Relaxed structures from a DFT study of interstitial H in amorphous In-Ga-Zn oxide (In:Ga:Zn = 5:1:6)

They can include metastable forms and reference structures, such as a clean host or a free molecule. Learned potentials proposed many of the starting structures, and made any amorphous part.

A periodic cell (Ga6HIn30O90Zn36, charge +1), relaxed in r2SCAN:
163
Lattice="12.7547 0 0 0 12.7547 0 0 0 12.7547" pbc="T T T"
In 1.308 11.623 0.032
Zn 12.452 8.43 0.065
In 7.562 11.336 0.058
O 7.341 0.628 0.236
In 8.746 2.237 0.234
O 2.029 1.073 0.273
Zn 4.688 10.124 0.354
O 0.954 4.317 0.51
Zn 10.339 6.067 0.552
Zn 9.799 9.474 0.627
O 6.868 3.174 0.746
In 11.809 3.403 0.778
O 3.191 11.371 1.072
Zn 3.054 4.631 1.436
In 6.458 5.097 1.414
O 6.864 7.236 1.375
O 3.578 8.603 1.587
O 9.141 11.098 1.551
O 12.724 12.086 1.643
O 0.346 7.73 1.742
O 9.934 7.739 1.657
O 6.248 10.035 1.654
O 4.681 1.123 1.782
Zn 0.566 5.753 1.83
In 10.596 0.249 1.953
In 6.741 1.085 2.148
In 1.203 1.32 2.177
O 12.02 1.979 2.197
O 11.486 5.147 2.164
O 8.926 1.704 2.349
O 4.743 4.808 2.547
In 5.374 8.374 2.6
O 2.359 2.968 2.712
O 8.168 5.019 2.669
O 2.202 5.808 2.868
Zn 7.766 10.477 2.903
Ga 2.973 11.172 2.858
In 8.392 7.06 3.037
In 11.51 7.841 3.141
In 2.041 7.955 3.081
In 4.37 2.659 3.334
O 1.683 10.002 3.487
O 7.204 12.252 3.536
O 6.415 2.54 3.647
In 12.668 11.265 3.591
O 1.879 12.627 3.579
O 11.206 9.77 3.701
In 8.357 3.217 3.767
O 10.78 12.549 3.934
Ga 11.217 4.873 4.023
O 6.3 6.952 3.971
O 4.368 10.829 3.967
Zn 1.74 4.17 4.13
O 8.157 8.94 4.184
O 10.23 6.538 4.268
O 3.795 7.907 4.291
In 4.453 5.86 4.458
Zn 8.763 0.1 4.564
O 0.38 7.632 4.557
Zn 5.537 12.275 4.58
O 10.132 3.627 4.704
O 4.236 1.117 4.849
O 0.102 4.738 4.85
O 3.573 4.053 4.98
Zn 9.73 9.889 5.02
Ga 2.57 0.396 5.221
O 8.35 1.757 5.542
Zn 12.71 9.219 5.637
In 3.513 9.693 5.569
In 6.668 7.901 5.784
O 12.717 11.234 5.756
Zn 11.097 12.287 5.875
O 1.71 1.82 5.954
Zn 0.442 6.296 6.011
O 9.247 11.524 5.974
Zn 10.057 7.067 6.166
Zn 10.03 2.445 6.29
O 10.834 8.867 6.325
O 5.514 9.498 6.251
Zn 3.405 2.71 6.413
O 2.977 11.744 6.395
O 6.23 12.451 6.381
O 4.99 6.46 6.543
O 1.734 9.221 6.602
O 11.231 1.112 6.927
In 6.688 1.734 6.879
O 6.517 3.824 6.942
O 8.17 6.853 6.853
O 11.512 6.191 7.043
Zn 0.315 1.811 7.274
Zn 8.084 4.847 7.301
Zn 1.25 11.234 7.339
Zn 7.833 11.683 7.296
Zn 4.52 12.432 7.375
O 1.716 6.528 7.541
O 9.644 3.832 7.612
Zn 3.526 7.288 7.629
O 4.625 1.591 7.77
O 3.263 3.803 8.014
Ga 11.21 4.686 7.961
In 5.07 4.868 7.999
O 12.75 3.609 8.139
Zn 10.925 9.017 8.19
Zn 5.772 9.838 8.154
O 0.581 0.105 8.314
Zn 1.137 8.345 8.28
O 7.65 10.105 8.393
Zn 1.688 4.804 8.493
O 7.473 0.642 8.565
O 4.045 8.919 8.576
Zn 11.358 12.646 8.563
Zn 8.034 7.416 8.786
O 4.883 11.448 9.01
O 1.411 10.267 9.137
O 10.82 10.825 9.139
Ga 3.978 2.372 9.34
O 7.782 5.382 9.309
O 4.193 6.294 9.351
O 9.658 8.174 9.436
O 12.347 8.255 9.404
O 10.667 1.193 9.832
O 11.011 5.031 9.827
Zn 8.786 1.08 9.906
O 5.083 3.806 9.916
H 6.983 5.457 9.859
Zn 1.548 0.193 9.956
O 2.353 1.949 10.033
In 3.308 10.38 10.025
Zn 12.447 3.633 10.106
O 6.782 7.937 10.13
Zn 4.919 7.954 10.091
In 8.928 10.079 10.117
In 6.229 12.503 10.194
O 1.462 4.595 10.445
Zn 10.986 7.111 10.464
In 12.456 10.162 10.458
In 9.2 4.535 10.76
O 8.206 11.969 10.775
O 5.021 1.355 10.901
O 8.116 2.726 10.922
In 4.026 5.383 11.23
O 2.768 12.015 11.179
O 12.734 12.231 11.196
Ga 11.543 0.864 11.391
O 4.122 9.067 11.482
O 12.509 2.46 11.626
In 6.027 3.086 11.639
Zn 0.885 5.835 11.794
O 9.125 6.372 11.777
In 1.924 2.87 11.868
O 6.049 5.529 12.025
O 11.106 9.517 11.963
O 5.54 11.562 12.04
O 11.95 6.628 12.12
In 7.37 7.448 12.067
O 8.231 9.43 12.076
O 1.18 9.578 12.13
O 2.636 6.45 12.362
O 3.771 3.715 12.52
Zn 2.663 8.336 12.603
In 4.101 0.34 12.671
O 10.013 3.964 12.711
O 10.359 0.871 12.752

A periodic cell (Ga6HIn30O90Zn36, charge +1), relaxed in HSE06:
163
Lattice="12.7547 0 0 0 12.7547 0 0 0 12.7547" pbc="T T T"
O 10.362 0.865 0.01
In 7.588 11.356 0.041
In 1.32 11.624 0.032
Zn 12.466 8.433 0.067
O 7.373 0.639 0.245
In 8.759 2.244 0.239
O 2.042 1.084 0.268
Zn 4.703 10.151 0.36
O 0.959 4.329 0.5
Zn 10.364 6.086 0.552
Zn 9.789 9.473 0.616
O 6.886 3.188 0.723
In 11.829 3.416 0.771
O 3.193 11.378 1.081
In 6.455 5.085 1.421
O 6.866 7.218 1.369
Zn 3.049 4.586 1.456
O 9.101 11.074 1.541
O 3.551 8.571 1.604
O 12.744 12.099 1.643
O 9.933 7.741 1.67
O 6.209 9.991 1.675
O 4.698 1.144 1.762
Zn 0.565 5.762 1.82
O 0.329 7.73 1.756
In 10.626 0.311 1.965
In 6.746 1.086 2.136
In 1.227 1.311 2.166
O 12.058 1.993 2.176
O 11.49 5.139 2.157
O 8.935 1.719 2.345
O 4.745 4.807 2.552
In 5.35 8.325 2.572
O 2.373 2.953 2.716
O 8.137 5.029 2.698
O 2.197 5.803 2.86
Zn 7.73 10.465 2.884
Ga 2.955 11.163 2.862
In 8.388 7.062 3.029
In 2.025 7.949 3.091
In 11.505 7.844 3.15
In 4.38 2.655 3.338
O 1.654 9.999 3.453
O 7.182 12.254 3.52
O 6.423 2.547 3.61
In 12.659 11.262 3.573
O 1.881 12.631 3.575
O 11.217 9.763 3.716
In 8.355 3.218 3.757
O 10.772 12.54 3.908
Ga 11.219 4.87 4.014
O 6.269 6.957 3.961
O 4.329 10.844 3.995
Zn 1.745 4.171 4.124
O 8.149 8.92 4.181
O 10.234 6.532 4.26
O 3.765 7.894 4.304
In 4.439 5.86 4.458
Zn 8.733 0.096 4.562
O 0.373 7.634 4.559
Zn 5.529 12.281 4.583
O 10.139 3.606 4.663
O 4.234 1.125 4.844
O 0.102 4.744 4.838
O 3.579 4.054 4.973
Zn 9.722 9.876 5.021
Ga 2.576 0.391 5.214
O 8.33 1.762 5.538
Zn 12.7 9.235 5.62
In 3.508 9.688 5.573
O 12.717 11.248 5.732
In 6.653 7.879 5.771
Zn 11.092 12.295 5.847
O 1.719 1.809 5.957
Zn 0.431 6.299 6.016
O 9.239 11.524 5.958
Zn 10.057 7.066 6.162
Zn 10.026 2.443 6.268
O 10.827 8.867 6.334
O 5.494 9.454 6.264
Zn 3.402 2.71 6.413
O 2.982 11.754 6.398
O 6.23 12.456 6.387
O 4.992 6.43 6.54
O 1.73 9.243 6.598
O 11.221 1.103 6.921
In 6.699 1.727 6.905
O 8.154 6.863 6.852
O 6.519 3.807 6.982
O 11.506 6.189 7.049
Zn 0.307 1.803 7.26
Zn 8.079 4.849 7.319
Zn 1.251 11.241 7.33
Zn 7.834 11.675 7.294
Zn 4.521 12.441 7.383
O 9.652 3.842 7.571
O 1.721 6.536 7.552
Zn 3.546 7.264 7.645
O 4.634 1.596 7.779
O 3.269 3.799 8.018
Ga 11.207 4.683 7.958
In 5.068 4.853 8.006
O 12.739 3.605 8.129
Zn 10.919 9.035 8.199
Zn 5.755 9.84 8.154
O 0.58 0.106 8.318
Zn 1.155 8.36 8.286
O 7.636 10.111 8.41
Zn 1.685 4.798 8.493
O 7.469 0.642 8.578
O 4.032 8.909 8.6
Zn 11.365 12.658 8.577
Zn 8.04 7.42 8.794
O 4.878 11.448 9.021
O 1.414 10.28 9.152
O 10.815 10.831 9.159
Ga 3.988 2.373 9.346
O 7.811 5.381 9.321
O 4.224 6.276 9.36
O 9.655 8.185 9.447
O 12.352 8.278 9.4
O 10.995 5.02 9.822
Zn 8.783 1.083 9.921
O 10.666 1.182 9.856
O 5.088 3.798 9.927
H 7.007 5.475 9.852
Zn 1.548 0.193 9.966
O 2.377 1.937 10.048
In 3.304 10.383 10.031
Zn 12.43 3.617 10.098
O 6.774 7.897 10.147
Zn 4.912 7.957 10.106
In 8.922 10.085 10.113
In 6.222 12.498 10.197
O 1.428 4.565 10.433
Zn 11.008 7.12 10.447
In 12.454 10.167 10.467
In 9.208 4.544 10.785
O 8.193 11.967 10.769
O 5.044 1.356 10.913
O 8.132 2.74 10.93
In 4.055 5.381 11.242
O 2.779 12.013 11.189
O 12.74 12.23 11.208
Ga 11.548 0.86 11.408
O 4.136 9.102 11.489
O 12.513 2.454 11.633
In 6.052 3.083 11.627
Zn 0.899 5.835 11.767
O 9.117 6.359 11.805
In 1.922 2.877 11.856
O 6.047 5.522 12.042
O 11.12 9.524 11.976
O 11.962 6.636 12.108
In 7.38 7.444 12.072
O 8.22 9.435 12.058
O 1.181 9.593 12.135
O 5.564 11.593 12.064
O 2.64 6.49 12.265
O 3.749 3.728 12.513
Zn 2.68 8.354 12.6
In 4.102 0.35 12.672
O 10.034 3.946 12.709

A periodic cell (Ga6HIn30O90Zn36, charge +1), relaxed in r2SCAN:
163
Lattice="12.7547 0 0 0 12.7547 0 0 0 12.7547" pbc="T T T"
Zn 12.388 8.426 0.039
In 7.558 11.386 0.049
In 1.279 11.624 0.044
O 7.307 0.709 0.175
In 8.771 2.301 0.216
O 2.004 1.066 0.277
Zn 4.694 10.124 0.407
O 0.933 4.303 0.493
Zn 10.284 6.031 0.473
Zn 9.761 9.456 0.614
O 6.899 3.255 0.741
In 11.783 3.408 0.751
O 3.168 11.359 1.096
Zn 3.042 4.555 1.514
In 6.417 5.133 1.485
O 6.881 7.285 1.53
O 9.11 11.092 1.51
O 9.918 7.712 1.614
O 3.571 8.585 1.634
O 4.704 1.154 1.732
O 0.349 7.736 1.707
O 6.23 10.028 1.674
O 12.707 12.093 1.659
Zn 0.552 5.756 1.774
In 10.598 0.285 1.961
In 6.755 1.081 2.137
O 11.484 5.138 2.145
In 1.192 1.307 2.188
O 12.014 1.992 2.187
O 8.919 1.714 2.314
O 4.732 4.785 2.635
O 8.145 5.015 2.715
In 5.348 8.41 2.712
O 2.36 2.932 2.754
O 2.153 5.77 2.847
Zn 7.769 10.451 2.884
Ga 2.951 11.137 2.885
In 8.406 7.05 3.088
In 11.515 7.819 3.097
In 2.038 7.907 3.1
In 4.379 2.63 3.367
O 1.658 9.967 3.496
O 7.2 12.231 3.511
O 6.426 2.512 3.646
In 12.652 11.242 3.591
O 1.875 12.613 3.602
O 11.189 9.744 3.664
In 8.359 3.202 3.773
O 10.739 12.516 3.93
Ga 11.244 4.845 3.995
O 6.291 6.95 4.044
O 4.372 10.732 3.955
Zn 1.746 4.173 4.149
O 10.263 6.517 4.243
O 8.161 8.945 4.179
O 3.766 7.838 4.36
O 0.373 7.6 4.548
Zn 8.742 0.047 4.579
In 4.527 5.816 4.589
Zn 5.541 12.2 4.57
O 10.165 3.582 4.653
O 4.276 1.037 4.804
O 0.101 4.71 4.878
O 3.563 4.034 5.01
Zn 9.736 9.867 5.009
Ga 2.596 0.41 5.234
O 8.372 1.719 5.524
Zn 12.721 9.194 5.62
In 3.498 9.648 5.599
O 12.703 11.213 5.746
In 6.684 7.886 5.846
Zn 11.078 12.25 5.877
O 1.785 1.835 6.019
Zn 0.476 6.275 6.021
O 9.232 11.482 6.001
Zn 10.127 7.051 6.128
Zn 10.076 2.4 6.232
O 10.854 8.864 6.312
O 5.51 9.487 6.26
O 2.98 11.724 6.385
O 6.233 12.405 6.379
Zn 3.435 2.796 6.511
O 1.71 9.219 6.61
O 5.11 6.415 6.663
O 8.254 6.84 6.756
O 11.272 1.084 6.904
In 6.698 1.693 6.855
O 6.547 3.765 6.902
O 11.556 6.206 7.072
Zn 8.143 4.792 7.249
Zn 0.34 1.807 7.29
Zn 1.246 11.222 7.326
Zn 7.816 11.619 7.326
Zn 4.512 12.434 7.366
O 9.707 3.784 7.54
O 1.756 6.495 7.56
Zn 3.595 7.143 7.701
O 4.63 1.581 7.781
Ga 11.238 4.668 7.933
O 3.435 3.887 8.105
O 0.021 3.603 8.156
Zn 10.958 9.002 8.173
Zn 5.725 9.811 8.156
O 0.597 0.089 8.317
In 5.406 4.883 8.264
Zn 1.173 8.311 8.282
Zn 1.762 4.762 8.534
O 7.593 10.07 8.492
Zn 11.374 12.64 8.55
O 7.467 0.595 8.562
O 4.028 8.866 8.609
Zn 8.192 7.274 8.705
O 4.852 11.424 8.999
O 7.587 5.391 9.108
O 1.407 10.249 9.133
O 10.835 10.81 9.116
Ga 3.995 2.393 9.352
O 9.668 8.17 9.427
O 12.361 8.239 9.397
O 4.245 6.261 9.462
O 10.654 1.162 9.815
O 10.906 5.024 9.79
Zn 8.775 1.075 9.896
Zn 1.545 0.212 9.967
O 2.36 1.96 10.029
In 3.283 10.388 10.026
Zn 12.368 3.66 10.125
O 5.1 3.761 10.095
H 6.67 6.646 10.05
O 6.718 7.627 10.141
In 8.998 10.082 10.142
Zn 4.793 7.959 10.191
In 6.232 12.441 10.171
Zn 11.015 7.048 10.389
O 1.396 4.573 10.452
In 12.462 10.154 10.451
In 8.97 4.607 10.608
O 8.224 11.958 10.784
O 4.984 1.261 10.876
O 8.089 2.711 10.899
O 2.742 12.006 11.195
O 12.719 12.224 11.194
Ga 11.522 0.855 11.382
In 4.057 5.365 11.351
O 4.097 9.116 11.528
O 12.488 2.446 11.613
In 6.017 2.871 11.722
O 9.022 6.372 11.732
Zn 0.866 5.846 11.779
In 1.898 2.874 11.862
O 11.039 9.537 11.918
O 8.148 9.422 12.043
O 11.912 6.628 12.09
O 1.133 9.583 12.147
O 5.546 11.545 12.052
O 5.955 5.77 12.21
In 7.345 7.479 12.242
O 2.59 6.501 12.304
O 3.742 3.69 12.597
O 10.011 4.009 12.635
In 4.067 0.304 12.675
O 10.342 0.877 12.748
Zn 2.63 8.36 12.658

A periodic cell (Ga6HIn30O90Zn36, charge +1), relaxed in HSE06:
163
Lattice="12.7547 0 0 0 12.7547 0 0 0 12.7547" pbc="T T T"
O 10.35 0.878 0.018
Zn 12.395 8.425 0.04
In 7.599 11.422 0.02
In 1.29 11.624 0.047
O 7.336 0.746 0.165
In 8.794 2.326 0.221
O 2.019 1.073 0.272
Zn 4.707 10.146 0.417
O 0.941 4.326 0.48
Zn 10.299 6.045 0.462
Zn 9.741 9.445 0.602
O 6.928 3.304 0.679
In 11.811 3.435 0.743
O 3.169 11.364 1.108
Zn 3.04 4.539 1.527
In 6.415 5.132 1.483
O 6.903 7.27 1.532
O 9.04 11.043 1.5
O 9.923 7.706 1.623
O 4.728 1.174 1.702
O 0.331 7.734 1.72
O 3.532 8.539 1.652
O 6.157 9.967 1.729
O 12.729 12.122 1.664
Zn 0.551 5.765 1.776
In 10.655 0.394 1.99
In 6.766 1.076 2.119
O 11.491 5.132 2.147
In 1.228 1.303 2.179
O 12.07 2.032 2.178
O 8.929 1.738 2.307
O 4.737 4.788 2.634
O 8.117 5.021 2.74
In 5.315 8.325 2.678
O 2.379 2.922 2.757
O 2.151 5.77 2.849
Zn 7.709 10.425 2.868
Ga 2.93 11.136 2.893
In 8.41 7.047 3.08
In 11.509 7.82 3.105
In 2.019 7.906 3.113
In 4.393 2.634 3.36
O 1.622 9.97 3.453
O 7.176 12.235 3.491
O 6.436 2.523 3.589
In 12.636 11.238 3.57
O 1.878 12.623 3.604
O 11.193 9.738 3.673
In 8.356 3.207 3.765
O 10.729 12.514 3.904
Ga 11.248 4.84 3.992
O 6.26 6.936 4.039
O 4.32 10.77 4
Zn 1.752 4.17 4.145
O 10.267 6.511 4.238
O 8.151 8.917 4.183
O 3.742 7.831 4.37
Zn 8.712 0.042 4.57
O 10.171 3.56 4.617
In 4.51 5.815 4.594
O 0.365 7.604 4.551
Zn 5.529 12.22 4.571
O 4.275 1.062 4.8
O 0.103 4.713 4.87
O 3.572 4.035 5.006
Zn 9.724 9.85 5.007
Ga 2.605 0.413 5.23
O 8.35 1.721 5.516
Zn 12.714 9.21 5.608
In 3.501 9.648 5.606
O 12.7 11.225 5.72
In 6.672 7.86 5.827
Zn 11.072 12.258 5.85
O 1.795 1.83 6.023
Zn 0.465 6.276 6.027
O 9.225 11.481 5.979
Zn 10.124 7.052 6.125
Zn 10.066 2.396 6.214
O 10.85 8.864 6.319
O 5.494 9.438 6.279
O 2.982 11.741 6.394
O 6.232 12.411 6.383
Zn 3.443 2.795 6.512
O 1.712 9.241 6.605
O 5.113 6.386 6.661
O 8.24 6.848 6.758
O 11.258 1.073 6.902
In 6.709 1.683 6.884
O 6.551 3.743 6.942
O 11.548 6.202 7.075
Zn 0.332 1.797 7.274
Zn 8.137 4.792 7.268
Zn 1.248 11.233 7.317
Zn 7.815 11.61 7.316
Zn 4.514 12.437 7.379
O 9.713 3.794 7.504
O 1.762 6.501 7.571
Zn 3.615 7.116 7.722
O 4.641 1.58 7.794
Ga 11.236 4.663 7.928
O 0.008 3.595 8.146
O 3.443 3.878 8.117
Zn 10.951 9.019 8.18
Zn 5.711 9.796 8.166
O 0.597 0.09 8.324
In 5.408 4.864 8.277
Zn 1.195 8.327 8.286
Zn 1.76 4.756 8.536
O 7.581 10.085 8.506
O 7.465 0.59 8.573
O 4.014 8.848 8.642
Zn 11.384 12.648 8.567
Zn 8.188 7.271 8.71
O 4.846 11.411 9.01
O 7.595 5.389 9.123
O 1.409 10.263 9.149
O 10.828 10.811 9.137
Ga 4.002 2.392 9.358
O 9.665 8.169 9.43
O 12.369 8.262 9.388
O 4.28 6.237 9.475
O 10.662 1.149 9.844
O 10.894 5.015 9.781
Zn 8.781 1.073 9.902
Zn 1.546 0.21 9.979
H 6.66 6.652 10.045
In 3.277 10.383 10.036
O 2.385 1.947 10.052
Zn 12.353 3.637 10.115
O 5.118 3.741 10.111
O 6.711 7.628 10.142
In 8.986 10.072 10.135
Zn 4.78 7.946 10.222
In 6.231 12.416 10.165
O 1.363 4.544 10.439
Zn 11.046 7.051 10.36
In 12.459 10.157 10.461
In 8.976 4.62 10.615
O 8.219 11.953 10.772
O 5.006 1.239 10.877
O 8.127 2.72 10.893
O 2.754 11.999 11.207
O 12.726 12.222 11.21
Ga 11.531 0.851 11.407
In 4.081 5.352 11.365
O 4.109 9.146 11.539
O 12.493 2.44 11.625
In 6.072 2.817 11.69
Zn 0.878 5.848 11.751
O 8.993 6.351 11.758
In 1.897 2.882 11.856
O 11.047 9.542 11.93
O 8.13 9.422 12.021
O 11.92 6.634 12.072
O 5.584 11.569 12.083
O 5.919 5.836 12.243
O 2.596 6.54 12.194
In 7.341 7.482 12.242
O 1.129 9.597 12.153
O 3.713 3.706 12.595
O 10.041 4.005 12.635
In 4.069 0.305 12.674
Zn 2.641 8.371 12.657

A periodic cell (Ga6HIn30O90Zn36, charge -1), relaxed in r2SCAN:
163
Lattice="12.7547 0 0 0 12.7547 0 0 0 12.7547" pbc="T T T"
In 7.603 11.346 0.018
In 1.298 11.628 0.007
Zn 12.431 8.418 0.058
O 7.408 0.623 0.208
In 8.782 2.269 0.232
O 2.016 1.118 0.251
Zn 10.253 6.08 0.437
Zn 4.696 10.147 0.382
O 0.912 4.33 0.481
Zn 9.777 9.435 0.629
In 11.764 3.449 0.754
O 6.887 3.049 0.889
O 3.164 11.39 1.092
Zn 3.084 4.593 1.51
In 6.525 5.011 1.51
O 6.921 7.15 1.456
O 9.141 11.081 1.547
O 9.941 7.689 1.644
O 3.566 8.56 1.6
O 12.735 12.097 1.627
O 0.364 7.73 1.723
O 6.215 9.958 1.68
O 4.683 1.132 1.785
Zn 0.567 5.756 1.784
In 10.616 0.243 1.922
In 6.751 1.091 2.114
O 12.018 1.99 2.139
In 1.202 1.335 2.159
O 11.51 5.147 2.184
O 8.956 1.662 2.359
O 4.784 4.805 2.637
In 5.377 8.253 2.573
O 2.372 2.96 2.743
O 8.211 4.972 2.765
O 2.182 5.785 2.834
Zn 7.736 10.449 2.874
Ga 2.948 11.188 2.882
In 8.42 7.031 3.08
In 11.532 7.806 3.119
In 2.066 7.929 3.088
In 4.394 2.659 3.373
O 1.666 9.99 3.463
O 7.191 12.236 3.497
In 12.668 11.258 3.573
O 1.853 12.652 3.606
O 6.436 2.479 3.708
O 11.222 9.743 3.667
In 8.39 3.157 3.8
O 10.824 12.541 3.901
Ga 11.259 4.858 4.028
O 6.336 6.947 4.047
O 4.331 10.844 3.995
Zn 1.762 4.206 4.136
O 8.182 8.946 4.173
O 10.271 6.522 4.281
O 3.803 7.854 4.327
Zn 8.772 0.086 4.491
Zn 5.527 12.287 4.545
O 10.22 3.546 4.647
In 4.569 5.841 4.635
O 0.405 7.613 4.554
O 4.236 1.104 4.831
O 0.13 4.738 4.894
O 3.572 4.068 5
Zn 9.751 9.883 4.995
Ga 2.572 0.437 5.249
O 8.396 1.717 5.534
Zn 12.736 9.214 5.619
In 3.529 9.67 5.597
O 12.724 11.234 5.74
In 6.724 7.965 5.827
O 9.259 11.538 5.91
Zn 11.1 12.275 5.852
O 1.758 1.867 6.027
Zn 0.494 6.303 6.044
Zn 10.105 7.085 6.176
Zn 10.089 2.404 6.25
O 10.871 8.888 6.305
O 5.514 9.527 6.266
O 6.221 12.512 6.34
O 2.972 11.768 6.412
Zn 3.42 2.831 6.502
O 1.733 9.238 6.598
O 5.109 6.474 6.675
In 6.673 1.779 6.829
O 6.514 3.838 6.844
O 8.237 6.863 6.769
O 11.266 1.081 6.921
O 11.56 6.217 7.066
Zn 8.131 4.844 7.21
Zn 7.835 11.777 7.227
Zn 0.321 1.833 7.31
Zn 1.238 11.249 7.327
Zn 4.533 12.461 7.366
O 9.685 3.817 7.501
O 1.77 6.539 7.587
O 4.603 1.621 7.783
Zn 3.62 7.202 7.788
Ga 11.204 4.695 7.942
O 3.414 3.959 8.073
O 12.74 3.624 8.156
Zn 10.9 9.046 8.178
Zn 5.808 9.79 8.202
O 7.681 10.169 8.201
O 0.579 0.12 8.324
In 5.434 4.961 8.291
Zn 1.153 8.347 8.283
O 7.44 0.691 8.546
Zn 1.737 4.793 8.538
O 4.063 8.915 8.634
Zn 11.35 12.607 8.555
Zn 8.004 7.234 8.802
O 4.896 11.461 8.99
O 7.557 5.348 9.084
O 1.359 10.277 9.116
O 10.792 10.809 9.125
Ga 3.968 2.473 9.326
O 9.64 8.115 9.354
O 12.339 8.252 9.392
O 4.359 6.367 9.513
O 10.641 1.168 9.805
O 10.843 5.023 9.794
Zn 8.764 1.058 9.89
Zn 1.536 0.257 9.962
O 2.347 2.011 10.011
O 5.075 3.788 10.043
O 6.894 8.291 9.973
In 8.697 9.922 10.033
In 3.261 10.445 9.951
Zn 12.312 3.696 10.134
In 6.196 12.532 10.202
Zn 4.991 8.079 10.277
O 1.319 4.6 10.432
Zn 10.973 7.074 10.386
In 12.396 10.16 10.457
In 8.887 4.641 10.625
O 8.156 11.897 10.704
O 8.094 2.707 10.936
O 5.002 1.348 10.957
O 2.746 12.065 11.164
O 12.717 12.242 11.181
Ga 11.529 0.876 11.363
In 4.223 5.485 11.405
O 3.996 9.279 11.49
O 12.469 2.473 11.613
In 6.038 3.029 11.739
O 8.992 6.433 11.693
In 1.901 2.941 11.841
Zn 0.887 5.882 11.779
H 5.363 7.481 12.002
O 11.097 9.518 11.994
O 6.224 5.208 12.138
O 11.905 6.625 12.078
In 7.228 7.487 12.056
O 8.211 9.412 12.113
O 1.133 9.597 12.127
O 5.558 11.594 12.087
O 2.623 6.508 12.294
O 3.727 3.769 12.583
Zn 2.652 8.383 12.588
In 4.073 0.347 12.681
O 10.347 0.864 12.725
O 9.963 4.047 12.683

A periodic cell (Ga6HIn30O90Zn36, charge -1), relaxed in HSE06:
163
Lattice="12.7547 0 0 0 12.7547 0 0 0 12.7547" pbc="T T T"
O 10.383 0.906 0.012
In 1.324 11.634 0.019
Zn 12.425 8.419 0.063
O 7.465 0.651 0.215
In 8.802 2.304 0.23
O 2.036 1.113 0.253
Zn 10.239 6.096 0.394
Zn 4.721 10.169 0.376
O 0.92 4.358 0.468
Zn 9.743 9.408 0.591
In 11.789 3.488 0.754
O 6.914 3.074 0.86
O 3.181 11.39 1.113
O 6.925 7.135 1.442
Zn 3.077 4.571 1.528
In 6.509 5.013 1.501
O 9.05 10.988 1.522
O 9.934 7.673 1.63
O 3.519 8.492 1.643
O 0.012 12.151 1.636
O 0.344 7.723 1.733
O 6.138 9.899 1.718
O 4.708 1.157 1.762
Zn 0.572 5.763 1.799
In 10.714 0.423 1.971
In 6.766 1.109 2.089
In 1.262 1.32 2.166
O 12.108 2.065 2.157
O 11.525 5.14 2.201
O 8.985 1.714 2.358
In 5.342 8.182 2.538
O 4.78 4.803 2.633
O 2.394 2.951 2.75
O 8.169 4.985 2.788
Zn 7.672 10.423 2.846
O 2.179 5.78 2.854
Ga 2.939 11.157 2.899
In 8.41 7.031 3.057
In 11.517 7.804 3.112
In 2.039 7.922 3.13
In 4.411 2.661 3.372
O 1.612 9.986 3.39
In 12.65 11.249 3.545
O 7.165 12.243 3.462
O 1.876 12.645 3.614
O 6.448 2.489 3.663
O 11.22 9.732 3.665
In 8.384 3.175 3.8
O 10.825 12.536 3.871
Ga 11.264 4.855 4.034
O 6.284 6.944 4.031
Zn 1.765 4.194 4.144
O 4.291 10.842 4.057
O 8.161 8.913 4.171
O 10.268 6.521 4.263
O 3.754 7.846 4.388
Zn 8.731 0.085 4.474
Zn 5.517 12.301 4.536
O 10.207 3.555 4.646
In 4.534 5.845 4.638
O 0.38 7.613 4.558
O 4.243 1.117 4.825
O 0.13 4.733 4.901
O 3.583 4.061 4.997
Zn 9.736 9.867 4.981
Ga 2.595 0.419 5.255
O 8.375 1.721 5.523
Zn 12.725 9.231 5.602
In 3.568 9.655 5.668
O 12.72 11.247 5.71
In 6.711 7.933 5.801
Zn 11.095 12.286 5.823
O 9.254 11.541 5.866
O 1.769 1.847 6.024
Zn 0.474 6.304 6.052
Zn 10.067 2.402 6.248
Zn 10.098 7.09 6.155
O 10.861 8.892 6.308
O 6.231 12.515 6.333
O 5.532 9.465 6.366
O 2.992 11.774 6.44
Zn 3.433 2.81 6.494
O 1.726 9.268 6.591
O 5.109 6.43 6.673
O 8.226 6.863 6.752
O 11.251 1.074 6.917
In 6.68 1.766 6.858
O 6.518 3.81 6.88
O 11.536 6.209 7.065
Zn 8.122 4.851 7.217
Zn 7.835 11.764 7.201
Zn 0.317 1.823 7.289
Zn 1.24 11.259 7.316
Zn 4.572 12.42 7.398
O 9.677 3.816 7.502
O 1.763 6.539 7.588
O 4.609 1.591 7.795
Zn 3.631 7.161 7.785
Ga 11.197 4.686 7.934
O 12.726 3.618 8.149
O 3.413 3.932 8.07
Zn 10.909 9.046 8.179
O 7.753 10.211 8.232
O 0.579 0.124 8.326
In 5.436 4.94 8.298
Zn 1.21 8.378 8.293
Zn 5.884 9.678 8.322
Zn 1.74 4.787 8.53
O 7.438 0.705 8.561
Zn 11.364 12.627 8.574
O 3.976 8.884 8.654
Zn 7.995 7.264 8.791
O 4.941 11.407 9.018
O 7.554 5.368 9.082
O 1.37 10.314 9.139
O 10.809 10.813 9.148
Ga 3.964 2.46 9.314
O 9.638 8.121 9.366
O 12.364 8.28 9.375
O 4.339 6.314 9.518
O 10.647 1.16 9.839
O 10.84 5.024 9.786
O 6.773 8.321 9.835
Zn 8.765 1.087 9.898
Zn 1.542 0.24 9.969
O 2.369 1.988 10.034
O 5.077 3.758 10.035
In 8.792 9.989 10.015
In 3.276 10.44 9.961
Zn 12.313 3.686 10.123
In 6.209 12.527 10.202
Zn 11.019 7.084 10.338
Zn 4.911 8.032 10.291
O 1.318 4.58 10.423
In 12.417 10.164 10.47
In 8.888 4.664 10.593
O 8.178 11.938 10.705
O 8.116 2.746 10.938
O 5.041 1.339 10.982
O 2.768 12.055 11.176
O 12.73 12.246 11.204
Ga 11.546 0.879 11.388
In 4.17 5.428 11.39
O 3.994 9.29 11.514
O 12.476 2.481 11.623
In 6.058 3.037 11.725
O 8.914 6.415 11.697
In 1.888 2.927 11.84
Zn 0.89 5.878 11.76
In 7.204 7.525 12.024
H 5.399 7.551 12.038
O 8.192 9.421 12.021
O 11.096 9.521 11.983
O 11.902 6.636 12.051
O 5.605 11.617 12.112
O 6.132 5.201 12.151
O 2.622 6.54 12.217
O 1.123 9.614 12.151
O 3.682 3.756 12.582
Zn 2.652 8.396 12.618
In 4.09 0.352 12.682
O 9.995 4.06 12.686
In 7.65 11.381 12.739
